Relaxed structures from a DFT study of an adlayer of C2H4 on Al/Rh-terminated RhAl(110)

They can include metastable forms and reference structures, such as a clean host or a free molecule. Learned potentials proposed many of the starting structures, and made any amorphous part.

A slab (Al32C2H4Rh32), relaxed in rev-vdW-DF2 with the first 32 atoms held:
70
Lattice="10.3569 0 0 -3.4523 9.7646 0 0 0 22.5" pbc="T T F"
Rh 0.863 1.221 6
Al 3.452 1.221 6
Rh 6.042 1.221 6
Al 8.631 1.221 6
Al 0 3.662 6
Rh 2.589 3.662 6
Al 5.178 3.662 6
Rh 7.768 3.662 6
Rh -0.863 6.103 6
Al 1.726 6.103 6
Rh 4.315 6.103 6
Al 6.905 6.103 6
Al -1.726 8.544 6
Rh 0.863 8.544 6
Al 3.452 8.544 6
Rh 6.042 8.544 6
Al 0 0 8.114
Rh 2.589 0 8.114
Al 5.178 0 8.114
Rh 7.768 0 8.114
Rh -0.863 2.441 8.114
Al 1.726 2.441 8.114
Rh 4.315 2.441 8.114
Al 6.905 2.441 8.114
Al -1.726 4.882 8.114
Rh 0.863 4.882 8.114
Al 3.452 4.882 8.114
Rh 6.042 4.882 8.114
Rh -2.589 7.324 8.114
Al 0 7.324 8.114
Rh 2.589 7.324 8.114
Al 5.179 7.324 8.114
Rh 0.866 1.219 10.181
Al 3.448 1.214 10.245
Rh 6.041 1.221 10.181
Al 8.635 1.22 10.242
Al 0.002 3.659 10.243
Rh 2.591 3.661 10.183
Rh 7.734 3.687 10.213
Rh -0.865 6.104 10.183
Al 1.724 6.106 10.243
Rh 4.349 6.078 10.213
Rh 0.86 8.546 10.181
Al 3.448 8.544 10.242
Rh 6.042 8.544 10.182
Al -1.722 8.55 10.245
Al 5.177 3.658 10.277
Al 6.906 6.106 10.277
Rh 7.768 0 12.25
Rh 9.492 2.442 12.236
Rh -2.575 7.348 12.25
Rh 2.591 7.323 12.236
Rh 2.589 0 12.258
Rh 4.301 2.416 12.25
Rh 0.863 4.882 12.251
Al 6.912 2.409 12.379
Al -1.698 4.881 12.387
Al 3.424 4.884 12.387
Al 5.17 7.355 12.379
Al 0.005 0.016 12.453
Al 1.714 2.433 12.453
Rh 6.042 4.883 12.454
Al 0.012 7.332 12.453
Al 1.721 9.748 12.453
C 6.678 4.579 14.57
C 5.407 5.189 14.57
H 6.765 3.525 14.847
H 4.536 4.585 14.842
H 7.549 5.184 14.841
H 5.32 6.243 14.846

A slab (Al32C4H8Rh32), relaxed in rev-vdW-DF2 with the first 32 atoms held:
76
Lattice="10.3569 0 0 -3.4523 9.7646 0 0 0 22.5" pbc="T T F"
Rh 0.863 1.221 6
Al 3.452 1.221 6
Rh 6.042 1.221 6
Al 8.631 1.221 6
Al 0 3.662 6
Rh 2.589 3.662 6
Al 5.178 3.662 6
Rh 7.768 3.662 6
Rh -0.863 6.103 6
Al 1.726 6.103 6
Rh 4.315 6.103 6
Al 6.905 6.103 6
Al -1.726 8.544 6
Rh 0.863 8.544 6
Al 3.452 8.544 6
Rh 6.042 8.544 6
Al 0 0 8.114
Rh 2.589 0 8.114
Al 5.178 0 8.114
Rh 7.768 0 8.114
Rh -0.863 2.441 8.114
Al 1.726 2.441 8.114
Rh 4.315 2.441 8.114
Al 6.905 2.441 8.114
Al -1.726 4.882 8.114
Rh 0.863 4.882 8.114
Al 3.452 4.882 8.114
Rh 6.042 4.882 8.114
Rh -2.589 7.324 8.114
Al 0 7.324 8.114
Rh 2.589 7.324 8.114
Al 5.179 7.324 8.114
Al 3.452 1.221 10.239
Rh 6.046 1.217 10.183
Rh 0.829 1.25 10.207
Rh 7.802 3.632 10.207
Rh 2.585 3.665 10.183
Al 5.178 3.661 10.239
Rh -0.863 6.103 10.179
Rh 4.276 6.126 10.208
Al 6.901 6.098 10.234
Al -1.723 8.549 10.234
Rh 0.902 8.521 10.208
Rh 6.042 8.544 10.179
Al 8.635 1.22 10.265
Al -0.004 3.663 10.265
Al 1.724 6.106 10.267
Al 3.455 8.541 10.267
Rh 0.853 4.886 12.247
Rh 6.043 4.885 12.224
Rh -2.589 7.324 12.247
Rh -0.865 9.762 12.224
Rh 4.325 9.761 12.247
Rh 4.315 2.441 12.253
Al 5.149 0.023 12.397
Al 1.757 2.42 12.397
Al 6.873 2.462 12.397
Al 3.482 4.86 12.397
Al 8.605 4.913 12.383
Al -0.038 7.336 12.382
Al 5.216 7.311 12.382
Al -3.426 9.734 12.383
Rh -0.863 2.441 12.477
Rh 2.589 7.324 12.474
C 8.794 2.353 14.594
C -0.163 2.53 14.594
C 2.8 6.65 14.591
C 2.379 7.997 14.591
H 8.384 1.371 14.844
H 0.247 3.512 14.844
H 2.076 5.871 14.845
H 3.103 8.776 14.845
H 0.485 1.69 14.862
H 8.145 3.192 14.862
H 3.832 6.408 14.858
H 1.346 8.239 14.858

A slab (Al32C4H8Rh32), relaxed in rev-vdW-DF2 with the first 32 atoms held:
76
Lattice="10.3569 0 0 -3.4523 9.7646 0 0 0 22.5" pbc="T T F"
Rh 0.863 1.221 6
Al 3.452 1.221 6
Rh 6.042 1.221 6
Al 8.631 1.221 6
Al 0 3.662 6
Rh 2.589 3.662 6
Al 5.178 3.662 6
Rh 7.768 3.662 6
Rh -0.863 6.103 6
Al 1.726 6.103 6
Rh 4.315 6.103 6
Al 6.905 6.103 6
Al -1.726 8.544 6
Rh 0.863 8.544 6
Al 3.452 8.544 6
Rh 6.042 8.544 6
Al 0 0 8.114
Rh 2.589 0 8.114
Al 5.178 0 8.114
Rh 7.768 0 8.114
Rh -0.863 2.441 8.114
Al 1.726 2.441 8.114
Rh 4.315 2.441 8.114
Al 6.905 2.441 8.114
Al -1.726 4.882 8.114
Rh 0.863 4.882 8.114
Al 3.452 4.882 8.114
Rh 6.042 4.882 8.114
Rh -2.589 7.324 8.114
Al 0 7.324 8.114
Rh 2.589 7.324 8.114
Al 5.179 7.324 8.114
Rh 0.899 1.196 10.205
Rh 6.043 1.222 10.176
Al 8.626 1.217 10.237
Rh 2.557 3.689 10.212
Al 5.185 3.666 10.241
Rh 7.769 3.66 10.177
Rh -0.831 6.076 10.213
Rh 4.314 6.105 10.177
Al 6.898 6.099 10.241
Al 3.457 8.547 10.237
Rh 6.041 8.543 10.176
Rh 0.827 8.568 10.205
Al 3.461 1.223 10.266
Al -0.003 3.658 10.271
Al 1.729 6.107 10.271
Al -1.734 8.542 10.266
Rh 9.485 2.41 12.236
Rh 4.327 2.462 12.236
Rh 7.756 7.302 12.236
Rh 2.598 7.355 12.236
Rh 7.768 0 12.253
Al 1.718 2.429 12.327
Rh 6.042 4.882 12.257
Al 0.009 7.335 12.327
Al 5.226 0.028 12.384
Al 3.489 4.901 12.394
Al 8.594 4.863 12.395
Al 6.857 9.737 12.384
Rh 2.59 0 12.477
Al 6.906 2.445 12.473
Rh 0.863 4.882 12.48
Al 5.177 7.32 12.472
C 2.42 0.686 14.599
C 1.561 4.777 14.6
C 0.167 4.988 14.6
C -0.693 9.081 14.6
H 3.191 1.422 14.841
H -1.463 8.345 14.842
H 1.4 0.981 14.863
H 1.954 3.794 14.868
H -0.494 4.154 14.851
H 2.221 5.611 14.851
H -0.226 5.971 14.87
H 0.327 8.787 14.864

A slab (Al32C4H8Rh32), relaxed in rev-vdW-DF2 with the first 32 atoms held:
76
Lattice="10.3569 0 0 -3.4523 9.7646 0 0 0 22.5" pbc="T T F"
Rh 0.863 1.221 6
Al 3.452 1.221 6
Rh 6.042 1.221 6
Al 8.631 1.221 6
Al 0 3.662 6
Rh 2.589 3.662 6
Al 5.178 3.662 6
Rh 7.768 3.662 6
Rh -0.863 6.103 6
Al 1.726 6.103 6
Rh 4.315 6.103 6
Al 6.905 6.103 6
Al -1.726 8.544 6
Rh 0.863 8.544 6
Al 3.452 8.544 6
Rh 6.042 8.544 6
Al 0 0 8.114
Rh 2.589 0 8.114
Al 5.178 0 8.114
Rh 7.768 0 8.114
Rh -0.863 2.441 8.114
Al 1.726 2.441 8.114
Rh 4.315 2.441 8.114
Al 6.905 2.441 8.114
Al -1.726 4.882 8.114
Rh 0.863 4.882 8.114
Al 3.452 4.882 8.114
Rh 6.042 4.882 8.114
Rh -2.589 7.324 8.114
Al 0 7.324 8.114
Rh 2.589 7.324 8.114
Al 5.179 7.324 8.114
Rh 0.863 1.22 10.175
Rh 6.006 1.244 10.211
Al 8.636 1.224 10.238
Rh 2.625 3.639 10.211
Al -0.005 3.659 10.238
Rh 7.768 3.663 10.175
Rh -0.863 6.102 10.175
Rh 4.28 6.126 10.211
Al 6.909 6.106 10.238
Al -1.731 8.541 10.238
Rh 0.898 8.521 10.211
Rh 6.042 8.545 10.175
Al 3.445 1.219 10.268
Al 5.185 3.663 10.268
Al 1.719 6.102 10.268
Al 3.459 8.545 10.268
Rh 7.783 0.024 12.236
Rh 0.848 4.859 12.236
Rh 6.057 4.906 12.236
Rh -0.878 9.741 12.236
Al 5.178 0 12.339
Rh -0.863 2.441 12.255
Al 3.452 4.882 12.34
Rh -2.589 7.323 12.255
Al 1.679 2.414 12.382
Al 6.951 2.468 12.383
Al -0.047 7.296 12.383
Al 5.225 7.35 12.382
Al 0 0 12.473
Rh 4.315 2.441 12.478
Al -1.726 4.882 12.474
Rh 2.59 7.324 12.478
C 4.552 1.776 14.599
C 4.073 3.104 14.599
C 2.83 6.661 14.599
C 2.355 7.99 14.599
H 3.86 0.968 14.847
H 4.765 3.913 14.849
H 2.136 5.854 14.849
H 3.049 8.797 14.847
H 5.596 1.589 14.867
H 3.03 3.291 14.865
H 3.873 6.47 14.865
H 1.312 8.181 14.867

A slab (Al32C6H12Rh32), relaxed in rev-vdW-DF2 with the first 32 atoms held:
82
Lattice="10.3569 0 0 -3.4523 9.7646 0 0 0 22.5" pbc="T T F"
Rh 0.863 1.221 6
Al 3.452 1.221 6
Rh 6.042 1.221 6
Al 8.631 1.221 6
Al 0 3.662 6
Rh 2.589 3.662 6
Al 5.178 3.662 6
Rh 7.768 3.662 6
Rh -0.863 6.103 6
Al 1.726 6.103 6
Rh 4.315 6.103 6
Al 6.905 6.103 6
Al -1.726 8.544 6
Rh 0.863 8.544 6
Al 3.452 8.544 6
Rh 6.042 8.544 6
Al 0 0 8.114
Rh 2.589 0 8.114
Al 5.178 0 8.114
Rh 7.768 0 8.114
Rh -0.863 2.441 8.114
Al 1.726 2.441 8.114
Rh 4.315 2.441 8.114
Al 6.905 2.441 8.114
Al -1.726 4.882 8.114
Rh 0.863 4.882 8.114
Al 3.452 4.882 8.114
Rh 6.042 4.882 8.114
Rh -2.589 7.324 8.114
Al 0 7.324 8.114
Rh 2.589 7.324 8.114
Al 5.179 7.324 8.114
Rh 0.827 1.246 10.203
Rh 6.006 1.243 10.21
Rh 2.625 3.64 10.21
Rh 7.803 3.636 10.203
Rh -0.862 6.102 10.172
Rh 4.28 6.128 10.208
Al 6.907 6.106 10.229
Al -1.729 8.541 10.229
Rh 0.898 8.519 10.207
Rh 6.041 8.545 10.172
Al 3.448 1.218 10.261
Al 8.634 1.217 10.256
Al -0.003 3.666 10.255
Al 5.182 3.664 10.261
Al 1.722 6.105 10.259
Al 3.457 8.542 10.259
Rh 7.771 0.003 12.234
Rh 0.86 4.88 12.233
Rh 6.061 4.903 12.224
Rh -0.883 9.744 12.224
Al 1.716 2.411 12.326
Al 6.915 2.471 12.327
Al 3.471 4.891 12.336
Rh -2.589 7.324 12.252
Al 1.707 9.757 12.336
Al -1.734 4.931 12.394
Al -0.048 7.314 12.393
Al 5.226 7.333 12.392
Al 6.913 9.717 12.395
Rh -0.863 2.442 12.483
Rh 4.315 2.441 12.503
Rh 2.589 7.324 12.483
C 4.526 1.77 14.621
C 8.797 2.33 14.598
C -0.164 2.555 14.598
C 4.103 3.117 14.621
C 2.77 6.642 14.598
C 2.411 8.009 14.596
H 8.423 1.335 14.849
H 0.212 3.551 14.845
H 3.805 0.986 14.865
H 5.56 1.538 14.891
H 0.508 1.734 14.865
H 8.125 3.151 14.865
H 3.068 3.349 14.888
H 4.824 3.9 14.864
H 2.012 5.898 14.853
H 3.793 6.363 14.867
H 1.388 8.29 14.865
H 3.17 8.752 14.851

A slab (Al32C6H12Rh32), relaxed in rev-vdW-DF2 with the first 32 atoms held:
82
Lattice="10.3569 0 0 -3.4523 9.7646 0 0 0 22.5" pbc="T T F"
Rh 0.863 1.221 6
Al 3.452 1.221 6
Rh 6.042 1.221 6
Al 8.631 1.221 6
Al 0 3.662 6
Rh 2.589 3.662 6
Al 5.178 3.662 6
Rh 7.768 3.662 6
Rh -0.863 6.103 6
Al 1.726 6.103 6
Rh 4.315 6.103 6
Al 6.905 6.103 6
Al -1.726 8.544 6
Rh 0.863 8.544 6
Al 3.452 8.544 6
Rh 6.042 8.544 6
Al 0 0 8.114
Rh 2.589 0 8.114
Al 5.178 0 8.114
Rh 7.768 0 8.114
Rh -0.863 2.441 8.114
Al 1.726 2.441 8.114
Rh 4.315 2.441 8.114
Al 6.905 2.441 8.114
Al -1.726 4.882 8.114
Rh 0.863 4.882 8.114
Al 3.452 4.882 8.114
Rh 6.042 4.882 8.114
Rh -2.589 7.324 8.114
Al 0 7.324 8.114
Rh 2.589 7.324 8.114
Al 5.179 7.324 8.114
Rh 0.828 1.246 10.208
Al 3.455 1.224 10.23
Rh 6.042 1.22 10.173
Rh 7.803 3.637 10.208
Rh 2.588 3.663 10.173
Al 5.176 3.659 10.23
Rh -0.899 6.125 10.21
Rh 4.28 6.128 10.203
Rh 0.899 8.519 10.203
Rh 6.077 8.522 10.21
Al 8.627 1.223 10.259
Al 0.004 3.659 10.259
Al 1.729 6.099 10.255
Al 6.9 6.1 10.26
Al -1.722 8.547 10.26
Al 3.449 8.548 10.255
Rh 2.608 0.02 12.224
Rh 0.866 4.885 12.233
Rh 6.022 4.862 12.224
Rh 4.313 9.762 12.233
Al 0.018 0.008 12.337
Rh 4.315 2.441 12.252
Al 8.613 4.874 12.337
Al 5.168 7.294 12.327
Al 0.011 7.353 12.327
Al 5.17 0.048 12.394
Al 6.857 2.433 12.392
Al 1.773 2.45 12.392
Al 3.461 4.835 12.395
Rh -0.863 2.441 12.485
Rh -2.589 7.323 12.502
Rh 2.589 7.324 12.484
C 9.67 1.756 14.598
C -1.039 3.126 14.599
C 7.968 6.646 14.62
C 1.891 7.217 14.6
C 3.287 7.434 14.599
C -2.79 8 14.621
H 1.509 6.224 14.849
H 3.668 8.428 14.849
H 8.907 1.017 14.852
H 0.334 1.471 14.868
H 8.297 3.411 14.869
H -0.275 3.865 14.852
H 7.234 5.875 14.862
H -1.359 6.398 14.889
H 3.954 6.609 14.867
H 1.225 8.043 14.866
H 6.536 8.248 14.889
H -2.056 8.772 14.862

A slab (Al32C6H12Rh32), relaxed in rev-vdW-DF2 with the first 32 atoms held:
82
Lattice="10.3569 0 0 -3.4523 9.7646 0 0 0 22.5" pbc="T T F"
Rh 0.863 1.221 6
Al 3.452 1.221 6
Rh 6.042 1.221 6
Al 8.631 1.221 6
Al 0 3.662 6
Rh 2.589 3.662 6
Al 5.178 3.662 6
Rh 7.768 3.662 6
Rh -0.863 6.103 6
Al 1.726 6.103 6
Rh 4.315 6.103 6
Al 6.905 6.103 6
Al -1.726 8.544 6
Rh 0.863 8.544 6
Al 3.452 8.544 6
Rh 6.042 8.544 6
Al 0 0 8.114
Rh 2.589 0 8.114
Al 5.178 0 8.114
Rh 7.768 0 8.114
Rh -0.863 2.441 8.114
Al 1.726 2.441 8.114
Rh 4.315 2.441 8.114
Al 6.905 2.441 8.114
Al -1.726 4.882 8.114
Rh 0.863 4.882 8.114
Al 3.452 4.882 8.114
Rh 6.042 4.882 8.114
Rh -2.589 7.324 8.114
Al 0 7.324 8.114
Rh 2.589 7.324 8.114
Al 5.179 7.324 8.114
Rh 0.828 1.246 10.203
Al 3.455 1.226 10.233
Rh 6.044 1.218 10.174
Rh 7.803 3.637 10.203
Rh 2.587 3.664 10.174
Al 5.175 3.656 10.233
Rh -0.896 6.13 10.206
Rh 4.277 6.124 10.208
Rh 0.901 8.523 10.208
Rh 6.074 8.517 10.206
Al 8.626 1.222 10.256
Al 0.005 3.661 10.256
Al 1.726 6.103 10.26
Al 6.903 6.096 10.258
Al 3.452 8.544 10.26
Al -1.725 8.55 10.258
Rh 2.599 0.021 12.225
Rh 0.855 4.887 12.235
Rh 6.032 4.862 12.224
Rh 4.323 9.76 12.235
Al 0.022 0.02 12.328
Rh 4.315 2.441 12.255
Al 8.609 4.863 12.328
Al -0.007 7.335 12.329
Al 5.186 7.312 12.329
Al 5.165 0.035 12.406
Al 6.854 2.431 12.394
Al 1.777 2.452 12.394
Al 3.466 4.847 12.406
Rh -0.863 2.441 12.483
Rh -2.589 7.323 12.502
Rh 2.589 7.323 12.499
C 9.64 1.75 14.599
C -1.008 3.132 14.6
C 2.735 6.632 14.615
C 7.066 7.247 14.623
C -1.888 7.398 14.623
C 2.443 8.014 14.615
H 8.846 1.041 14.847
H -0.214 3.84 14.847
H 0.291 1.417 14.864
H 8.341 3.464 14.865
H 1.946 5.918 14.861
H 3.74 6.294 14.88
H 6.632 6.273 14.858
H -1.26 6.542 14.886
H 6.438 8.102 14.886
H -1.454 8.372 14.859
H 1.437 8.352 14.88
H 3.232 8.728 14.861

A slab (Al32C6H12Rh32), relaxed in rev-vdW-DF2 with the first 32 atoms held:
82
Lattice="10.3569 0 0 -3.4523 9.7646 0 0 0 22.5" pbc="T T F"
Rh 0.863 1.221 6
Al 3.452 1.221 6
Rh 6.042 1.221 6
Al 8.631 1.221 6
Al 0 3.662 6
Rh 2.589 3.662 6
Al 5.178 3.662 6
Rh 7.768 3.662 6
Rh -0.863 6.103 6
Al 1.726 6.103 6
Rh 4.315 6.103 6
Al 6.905 6.103 6
Al -1.726 8.544 6
Rh 0.863 8.544 6
Al 3.452 8.544 6
Rh 6.042 8.544 6
Al 0 0 8.114
Rh 2.589 0 8.114
Al 5.178 0 8.114
Rh 7.768 0 8.114
Rh -0.863 2.441 8.114
Al 1.726 2.441 8.114
Rh 4.315 2.441 8.114
Al 6.905 2.441 8.114
Al -1.726 4.882 8.114
Rh 0.863 4.882 8.114
Al 3.452 4.882 8.114
Rh 6.042 4.882 8.114
Rh -2.589 7.324 8.114
Al 0 7.324 8.114
Rh 2.589 7.324 8.114
Al 5.179 7.324 8.114
Rh 0.865 1.218 10.174
Rh 6.007 1.246 10.208
Al 8.634 1.226 10.233
Rh 2.624 3.636 10.208
Al -0.003 3.656 10.233
Rh 7.765 3.664 10.174
Rh -0.902 6.124 10.204
Rh 4.28 6.126 10.206
Rh 0.898 8.521 10.206
Rh 6.08 8.523 10.204
Al 3.448 1.222 10.26
Al 5.183 3.66 10.26
Al 1.721 6.099 10.258
Al 6.904 6.103 10.256
Al -1.725 8.544 10.256
Al 3.458 8.548 10.258
Rh 7.784 0.017 12.225
Rh 0.847 4.865 12.225
Rh 6.04 4.894 12.234
Rh -0.861 9.753 12.234
Al 5.193 0.008 12.336
Rh -0.863 2.441 12.256
Al 3.438 4.874 12.336
Al -0.002 7.302 12.323
Al 5.181 7.345 12.323
Al 10.342 0.035 12.408
Al 1.676 2.429 12.391
Al 6.955 2.453 12.391
Al -1.711 4.848 12.408
Rh 4.315 2.441 12.482
Rh -2.589 7.323 12.493
Rh 2.589 7.323 12.493
C 4.523 1.766 14.598
C 4.108 3.116 14.598
C 2.79 6.647 14.613
C 7.872 6.625 14.61
C -2.693 8.022 14.61
C 2.389 8.001 14.613
H 3.795 0.991 14.85
H 5.556 1.527 14.865
H 3.075 3.355 14.865
H 4.836 3.891 14.851
H 2.057 5.874 14.854
H 7.042 5.959 14.854
H -1.5 6.229 14.873
H 3.822 6.4 14.877
H 1.357 8.248 14.876
H 6.679 8.419 14.872
H -1.863 8.688 14.854
H 3.122 8.774 14.854

A slab (Al32C8H16Rh32), relaxed in rev-vdW-DF2 with the first 32 atoms held:
88
Lattice="10.3569 0 0 -3.4523 9.7646 0 0 0 22.5" pbc="T T F"
Rh 0.863 1.221 6
Al 3.452 1.221 6
Rh 6.042 1.221 6
Al 8.631 1.221 6
Al 0 3.662 6
Rh 2.589 3.662 6
Al 5.178 3.662 6
Rh 7.768 3.662 6
Rh -0.863 6.103 6
Al 1.726 6.103 6
Rh 4.315 6.103 6
Al 6.905 6.103 6
Al -1.726 8.544 6
Rh 0.863 8.544 6
Al 3.452 8.544 6
Rh 6.042 8.544 6
Al 0 0 8.114
Rh 2.589 0 8.114
Al 5.178 0 8.114
Rh 7.768 0 8.114
Rh -0.863 2.441 8.114
Al 1.726 2.441 8.114
Rh 4.315 2.441 8.114
Al 6.905 2.441 8.114
Al -1.726 4.882 8.114
Rh 0.863 4.882 8.114
Al 3.452 4.882 8.114
Rh 6.042 4.882 8.114
Rh -2.589 7.324 8.114
Al 0 7.324 8.114
Rh 2.589 7.324 8.114
Al 5.179 7.324 8.114
Rh 0.828 1.243 10.203
Al 3.451 1.222 10.248
Rh 6.006 1.244 10.203
Al 8.629 1.222 10.249
Rh 2.625 3.639 10.203
Rh 7.804 3.638 10.203
Al 0.002 3.66 10.248
Al 5.181 3.66 10.249
Rh -0.899 6.126 10.203
Al 1.724 6.104 10.248
Rh 4.28 6.126 10.203
Al 6.903 6.104 10.249
Al -1.724 8.542 10.248
Rh 0.899 8.521 10.202
Al 3.455 8.542 10.249
Rh 6.078 8.521 10.203
Rh 2.59 0 12.219
Rh 7.768 -0.001 12.219
Rh 0.864 4.882 12.219
Rh 6.042 4.882 12.219
Al 0 -0.001 12.34
Al 5.179 0 12.339
Al 1.727 2.441 12.324
Al 6.905 2.441 12.326
Al -1.726 4.882 12.34
Al 3.453 4.882 12.34
Al 0.001 7.323 12.324
Al 5.179 7.323 12.326
Rh -0.862 2.441 12.501
Rh 4.316 2.441 12.501
Rh -2.588 7.323 12.501
Rh 2.589 7.323 12.501
C 4.486 1.753 14.613
C 9.677 1.755 14.612
C -1.029 3.124 14.613
C 4.142 3.124 14.613
C 2.759 6.636 14.613
C 7.95 6.637 14.612
C -2.755 8.007 14.614
C 2.415 8.007 14.613
H 3.723 1.013 14.861
H 8.916 1.012 14.863
H 0.341 1.466 14.875
H 5.506 1.462 14.879
H 3.122 3.416 14.879
H 8.308 3.413 14.882
H -0.267 3.867 14.861
H 4.905 3.864 14.863
H 1.995 5.895 14.861
H 7.19 5.894 14.863
H -1.385 6.348 14.875
H 3.779 6.343 14.879
H 1.395 8.299 14.878
H 6.582 8.296 14.882
H -1.992 8.749 14.861
H 3.179 8.746 14.863

A slab (Al32C8H16Rh32), relaxed in rev-vdW-DF2 with the first 32 atoms held:
88
Lattice="10.3569 0 0 -3.4523 9.7646 0 0 0 22.5" pbc="T T F"
Rh 0.863 1.221 6
Al 3.452 1.221 6
Rh 6.042 1.221 6
Al 8.631 1.221 6
Al 0 3.662 6
Rh 2.589 3.662 6
Al 5.178 3.662 6
Rh 7.768 3.662 6
Rh -0.863 6.103 6
Al 1.726 6.103 6
Rh 4.315 6.103 6
Al 6.905 6.103 6
Al -1.726 8.544 6
Rh 0.863 8.544 6
Al 3.452 8.544 6
Rh 6.042 8.544 6
Al 0 0 8.114
Rh 2.589 0 8.114
Al 5.178 0 8.114
Rh 7.768 0 8.114
Rh -0.863 2.441 8.114
Al 1.726 2.441 8.114
Rh 4.315 2.441 8.114
Al 6.905 2.441 8.114
Al -1.726 4.882 8.114
Rh 0.863 4.882 8.114
Al 3.452 4.882 8.114
Rh 6.042 4.882 8.114
Rh -2.589 7.324 8.114
Al 0 7.324 8.114
Rh 2.589 7.324 8.114
Al 5.179 7.324 8.114
Rh 0.903 1.191 10.198
Rh 6.002 1.25 10.198
Al 8.631 1.22 10.206
Rh 2.587 3.66 10.247
Rh 7.769 3.662 10.153
Rh -0.824 6.073 10.204
Rh 4.277 6.132 10.204
Al 6.905 6.103 10.214
Rh 0.865 8.545 10.247
Rh 6.041 8.544 10.153
Al 3.452 1.22 10.3
Al -0.003 3.655 10.252
Al 5.183 3.667 10.252
Al 1.726 6.103 10.306
Al -1.731 8.538 10.252
Al 3.456 8.551 10.252
Rh 7.775 0.038 12.208
Rh 9.487 2.402 12.207
Rh 6.059 4.907 12.215
Rh 7.751 7.298 12.215
Al 5.21 0.041 12.321
Al 1.695 2.399 12.321
Al 3.461 4.899 12.31
Al -0.008 7.306 12.31
Al 6.969 2.464 12.36
Al 8.581 4.872 12.374
Al 5.229 7.333 12.374
Al 6.841 9.741 12.361
Rh 4.357 2.485 12.47
Rh 0.814 4.837 12.472
Rh 2.639 7.368 12.472
Rh -0.904 9.72 12.47
C 1.903 0.435 14.544
C 4.998 1.999 14.545
C -0.119 5.052 14.496
C 3.574 7.149 14.495
C 4.286 3.219 14.57
C 1.141 4.418 14.601
C 2.315 7.785 14.602
C -0.825 8.986 14.569
H 0.823 0.413 14.721
H 6.079 2.01 14.72
H 4.86 4.138 14.722
H -1.013 4.444 14.685
H 4.469 7.754 14.685
H -1.391 8.062 14.723
H -0.233 6.086 14.825
H 3.687 6.114 14.823
H 4.508 1.099 14.922
H 2.383 1.34 14.922
H 1.147 3.355 14.855
H 2.312 8.848 14.857
H 3.277 3.237 14.978
H 1.98 4.985 15.007
H 1.475 7.219 15.008
H 0.183 8.977 14.977

A slab (Al32C8H16Rh32), relaxed in rev-vdW-DF2 with the first 32 atoms held:
88
Lattice="10.3569 0 0 -3.4523 9.7646 0 0 0 22.5" pbc="T T F"
Rh 0.863 1.221 6
Al 3.452 1.221 6
Rh 6.042 1.221 6
Al 8.631 1.221 6
Al 0 3.662 6
Rh 2.589 3.662 6
Al 5.178 3.662 6
Rh 7.768 3.662 6
Rh -0.863 6.103 6
Al 1.726 6.103 6
Rh 4.315 6.103 6
Al 6.905 6.103 6
Al -1.726 8.544 6
Rh 0.863 8.544 6
Al 3.452 8.544 6
Rh 6.042 8.544 6
Al 0 0 8.114
Rh 2.589 0 8.114
Al 5.178 0 8.114
Rh 7.768 0 8.114
Rh -0.863 2.441 8.114
Al 1.726 2.441 8.114
Rh 4.315 2.441 8.114
Al 6.905 2.441 8.114
Al -1.726 4.882 8.114
Rh 0.863 4.882 8.114
Al 3.452 4.882 8.114
Rh 6.042 4.882 8.114
Rh -2.589 7.324 8.114
Al 0 7.324 8.114
Rh 2.589 7.324 8.114
Al 5.179 7.324 8.114
Rh 0.826 1.244 10.198
Al 3.449 1.221 10.245
Rh 6.005 1.244 10.198
Al 8.628 1.221 10.245
Rh 2.626 3.638 10.198
Rh 7.804 3.638 10.198
Al 0.003 3.661 10.245
Al 5.181 3.662 10.245
Rh -0.897 6.129 10.207
Rh 4.282 6.129 10.207
Rh 0.897 8.518 10.207
Rh 6.075 8.518 10.207
Al 1.728 6.103 10.253
Al 6.907 6.103 10.252
Al -1.728 8.544 10.253
Al 3.45 8.544 10.253
Rh 2.587 0.011 12.22
Rh 7.765 0.01 12.22
Rh 0.866 4.872 12.22
Rh 6.044 4.872 12.219
Al 0.008 0.011 12.33
Al 5.186 0.011 12.33
Al 1.726 2.441 12.328
Al 6.904 2.441 12.327
Al 3.444 4.871 12.329
Al 8.623 4.871 12.329
Al 0 7.324 12.34
Al 5.178 7.324 12.34
Rh -0.863 2.441 12.5
Rh 4.315 2.442 12.5
Rh -2.59 7.323 12.514
Rh 2.589 7.323 12.514
C 4.422 1.746 14.613
C 9.598 1.744 14.612
C -0.972 3.142 14.611
C 4.21 3.143 14.611
C 1.886 7.245 14.622
C 7.064 7.245 14.622
C -1.887 7.396 14.622
C 3.292 7.396 14.622
H 3.594 1.078 14.858
H 8.769 1.076 14.857
H 0.229 1.356 14.877
H 5.41 1.357 14.876
H 3.222 3.532 14.875
H 8.396 3.53 14.874
H -0.145 3.81 14.857
H 5.038 3.812 14.855
H 1.456 6.273 14.871
H 6.633 6.273 14.871
H -1.262 6.54 14.894
H 3.918 6.541 14.893
H 1.26 8.099 14.895
H 6.438 8.1 14.895
H -1.456 8.367 14.873
H 3.722 8.368 14.873
